Relaxed structures from a DFT study of one Ni atom on free-standing pristine monolayer h-BN, at 2% biaxial tension

They can include metastable forms and reference structures, such as a clean host or a free molecule. Learned potentials proposed many of the starting structures, and made any amorphous part.

A slab (B36N36Ni, net moment 2 μB), relaxed in r2SCAN+rVV10:
73
Lattice="15.2964 0 0 -7.6482 13.247 0 0 0 14" pbc="T T F"
N 3.828 0.735 6.133
N 6.373 0.735 6.132
N 8.917 0.735 6.139
N 14.02 0.736 6.085
B 2.556 1.471 6.141
B 5.1 1.472 6.131
B 7.645 1.472 6.135
B 10.189 1.471 6.148
N 2.551 2.945 6.141
N 5.099 2.944 6.132
N 7.646 2.944 6.137
B -1.276 3.688 6.146
B 1.277 3.686 6.142
B 3.824 3.68 6.134
B 6.373 3.68 6.133
B 8.921 3.68 6.141
B 11.468 3.686 6.149
N -1.276 5.158 6.136
N 1.276 5.157 6.134
N 3.824 5.152 6.132
N 6.373 5.151 6.133
N 8.921 5.152 6.139
N 11.469 5.157 6.141
B -2.551 5.891 6.137
B 0 5.891 6.133
B 2.55 5.889 6.131
B 5.098 5.887 6.132
B 7.647 5.887 6.135
B 10.195 5.889 6.138
N -2.55 7.361 6.134
N -0.001 7.361 6.131
N 2.548 7.359 6.13
N 5.098 7.358 6.134
N 7.648 7.358 6.136
N 10.197 7.36 6.136
B -3.825 8.096 6.133
B -1.276 8.096 6.131
B 1.273 8.095 6.13
B 3.822 8.093 6.132
B 6.373 8.094 6.138
B 8.923 8.093 6.136
N -3.823 9.566 6.132
N -1.276 9.567 6.13
N 1.272 9.566 6.131
N 3.82 9.563 6.136
N 6.373 9.564 6.145
N 8.925 9.563 6.137
B -5.097 10.301 6.133
B -2.549 10.303 6.13
B -0.002 10.303 6.13
B 2.546 10.301 6.133
B 5.094 10.297 6.144
B 7.651 10.297 6.144
N -5.095 11.772 6.132
N -2.549 11.774 6.13
N -0.002 11.774 6.131
N 2.543 11.772 6.136
B -6.368 12.507 6.142
B -3.822 12.51 6.131
B -1.276 12.511 6.13
B 1.27 12.51 6.135
B 3.816 12.507 6.146
N 1.288 0.732 6.15
N 11.457 0.733 6.156
B 0.02 1.484 6.205
B 12.725 1.484 6.206
N 10.194 2.945 6.15
N 0.003 2.958 6.152
N 12.742 2.958 6.156
N 5.088 11.764 6.154
N 7.657 11.764 6.152
B 6.373 12.487 6.207
Ni 14.022 0.735 7.915

A slab (B36N36Ni, net moment 2 μB), relaxed in r2SCAN+rVV10:
73
Lattice="15.2964 0 0 -7.6482 13.247 0 0 0 14" pbc="T T F"
N 6.373 0.756 6.144
N 8.921 0.756 6.144
B -0.001 1.5 6.146
B 2.551 1.499 6.148
B 5.099 1.493 6.146
B 7.647 1.493 6.144
B 10.195 1.493 6.146
B 12.743 1.499 6.148
N -0.001 2.97 6.138
N 2.55 2.969 6.142
N 5.098 2.965 6.144
N 7.647 2.964 6.145
N 10.196 2.965 6.145
N 12.744 2.969 6.142
B -1.277 3.703 6.139
B 1.274 3.703 6.139
B 3.824 3.702 6.142
B 6.372 3.7 6.144
B 8.921 3.7 6.144
B 11.47 3.702 6.142
N -1.276 5.174 6.138
N 1.273 5.174 6.138
N 3.822 5.172 6.141
N 6.372 5.171 6.144
N 8.922 5.171 6.144
N 11.471 5.172 6.141
B -2.55 5.908 6.139
B -0.001 5.909 6.137
B 2.548 5.908 6.139
B 5.097 5.906 6.142
B 7.647 5.907 6.146
B 10.197 5.906 6.142
N -2.549 7.379 6.138
N -0.001 7.38 6.137
N 2.546 7.379 6.138
N 5.094 7.376 6.142
N 7.647 7.377 6.15
N 10.2 7.376 6.142
B -3.823 8.113 6.138
B -1.275 8.115 6.137
B 1.273 8.115 6.137
B 3.82 8.113 6.138
B 6.368 8.11 6.147
B 8.926 8.11 6.147
N -3.82 9.585 6.137
N -1.274 9.587 6.138
N 1.272 9.587 6.138
N 3.818 9.585 6.137
B -5.093 10.32 6.145
B -2.547 10.323 6.138
B -0.001 10.323 6.139
B 2.545 10.323 6.138
B 5.091 10.32 6.145
N -2.545 11.795 6.142
N -0.001 11.795 6.141
N 2.543 11.795 6.142
N 7.647 11.795 6.084
B -3.818 12.531 6.148
B -1.274 12.532 6.142
B 1.271 12.532 6.142
B 3.816 12.531 6.148
N 1.278 0.77 6.154
N 3.825 0.758 6.15
N 11.468 0.758 6.15
N 14.016 0.77 6.154
N 6.362 9.577 6.153
N 8.932 9.577 6.153
B 7.647 10.299 6.205
N -5.086 11.792 6.153
N 5.083 11.792 6.153
B -6.354 12.543 6.205
B 6.351 12.543 6.205
Ni 7.647 11.791 7.916

A slab (B36N36Ni), relaxed in r2SCAN+rVV10:
73
Lattice="15.2964 0 0 -7.6482 13.247 0 0 0 14" pbc="T T F"
N 3.828 0.713 6.136
N 6.374 0.715 6.136
N 8.92 0.715 6.137
N 11.466 0.713 6.136
B 2.555 1.448 6.144
B 12.739 1.448 6.144
B 5.101 1.451 6.137
B 7.647 1.452 6.137
B 10.193 1.451 6.137
N -0.001 2.924 6.085
N 5.103 2.923 6.14
N 7.647 2.923 6.139
N 10.191 2.923 6.14
B 3.83 3.659 6.146
B 6.374 3.66 6.14
B 8.919 3.66 6.14
B 11.464 3.659 6.146
N 3.825 5.133 6.148
N 6.373 5.132 6.143
N 8.921 5.132 6.143
N 11.468 5.133 6.149
B -2.554 5.874 6.146
B -0.001 5.875 6.144
B 2.551 5.874 6.146
B 5.098 5.868 6.144
B 7.647 5.868 6.142
B 10.195 5.868 6.144
N -2.552 7.344 6.14
N -0.001 7.345 6.136
N 2.55 7.344 6.14
N 5.098 7.34 6.142
N 7.647 7.339 6.143
N 10.196 7.34 6.143
B -3.827 8.077 6.14
B -1.277 8.079 6.137
B 1.274 8.079 6.137
B 3.824 8.077 6.14
B 6.372 8.075 6.142
B 8.921 8.075 6.142
N -3.825 9.547 6.139
N -1.276 9.549 6.136
N 1.273 9.549 6.136
N 3.822 9.547 6.139
N 6.372 9.546 6.143
N 8.922 9.546 6.143
B -5.099 10.281 6.14
B -2.55 10.283 6.137
B -0.001 10.284 6.135
B 2.548 10.283 6.137
B 5.097 10.281 6.14
B 7.647 10.282 6.144
N -5.097 11.751 6.14
N -2.549 11.754 6.136
N -0.001 11.755 6.136
N 2.546 11.754 6.137
N 5.094 11.751 6.14
N 7.647 11.752 6.149
B -6.371 12.485 6.146
B -3.823 12.489 6.137
B -1.275 12.491 6.136
B 1.273 12.491 6.136
B 3.82 12.489 6.137
B 6.368 12.485 6.147
N 1.284 0.705 6.152
N 14.01 0.705 6.153
B -0.001 1.428 6.205
N 2.563 2.92 6.152
N 12.731 2.92 6.152
B -1.297 3.672 6.204
B 1.294 3.672 6.204
N -1.28 5.146 6.152
N 1.278 5.146 6.152
Ni -0.001 2.925 7.915

A slab (B36N36Ni, net moment 2 μB), relaxed in r2SCAN+rVV10:
73
Lattice="15.2964 0 0 -7.6482 13.247 0 0 0 14" pbc="T T F"
N 1.265 0.741 6.085
N 6.369 0.74 6.143
N 8.913 0.741 6.144
N 11.457 0.74 6.145
B 5.096 1.477 6.149
B 7.64 1.477 6.144
B 10.186 1.477 6.145
N 7.639 2.949 6.147
N 10.187 2.949 6.148
B 1.265 3.693 6.147
B 3.817 3.691 6.149
B 6.365 3.685 6.148
B 8.913 3.685 6.147
B 11.461 3.685 6.15
N -1.287 5.162 6.145
N 1.265 5.163 6.14
N 3.816 5.162 6.144
N 6.364 5.157 6.147
N 8.913 5.157 6.148
N 11.462 5.157 6.148
B -2.561 5.894 6.145
B -0.011 5.896 6.142
B 2.54 5.896 6.141
B 5.09 5.894 6.144
B 7.638 5.893 6.147
B 10.187 5.893 6.147
N -2.559 7.365 6.144
N -0.01 7.367 6.142
N 2.539 7.367 6.141
N 5.088 7.365 6.144
N 7.638 7.364 6.146
N 10.188 7.364 6.146
B -3.833 8.099 6.144
B -1.284 8.101 6.141
B 1.265 8.101 6.141
B 3.814 8.101 6.142
B 6.362 8.099 6.144
B 8.913 8.099 6.147
N -3.831 9.568 6.143
N -1.283 9.571 6.14
N 1.265 9.572 6.141
N 3.812 9.572 6.141
N 6.36 9.568 6.143
B -5.105 10.302 6.148
B -2.557 10.306 6.14
B -0.009 10.308 6.14
B 2.538 10.308 6.14
B 5.086 10.306 6.141
B 7.634 10.302 6.148
N -2.554 11.777 6.138
N -0.008 11.779 6.141
N 2.538 11.779 6.141
N 5.084 11.777 6.14
B -3.827 12.512 6.145
B -1.281 12.515 6.14
B 1.265 12.516 6.142
B 3.811 12.515 6.142
B 6.357 12.512 6.147
N 3.829 0.738 6.154
N 13.997 0.738 6.156
B -0.03 1.489 6.209
B 2.561 1.489 6.205
B 12.73 1.476 6.151
N -0.014 2.963 6.156
N 2.544 2.963 6.154
N 5.091 2.95 6.152
N 12.735 2.95 6.154
B -1.288 3.691 6.151
N 8.913 9.569 6.151
N -5.099 11.769 6.153
N 7.628 11.769 6.153
B -6.383 12.492 6.204
Ni 1.26 0.746 7.915
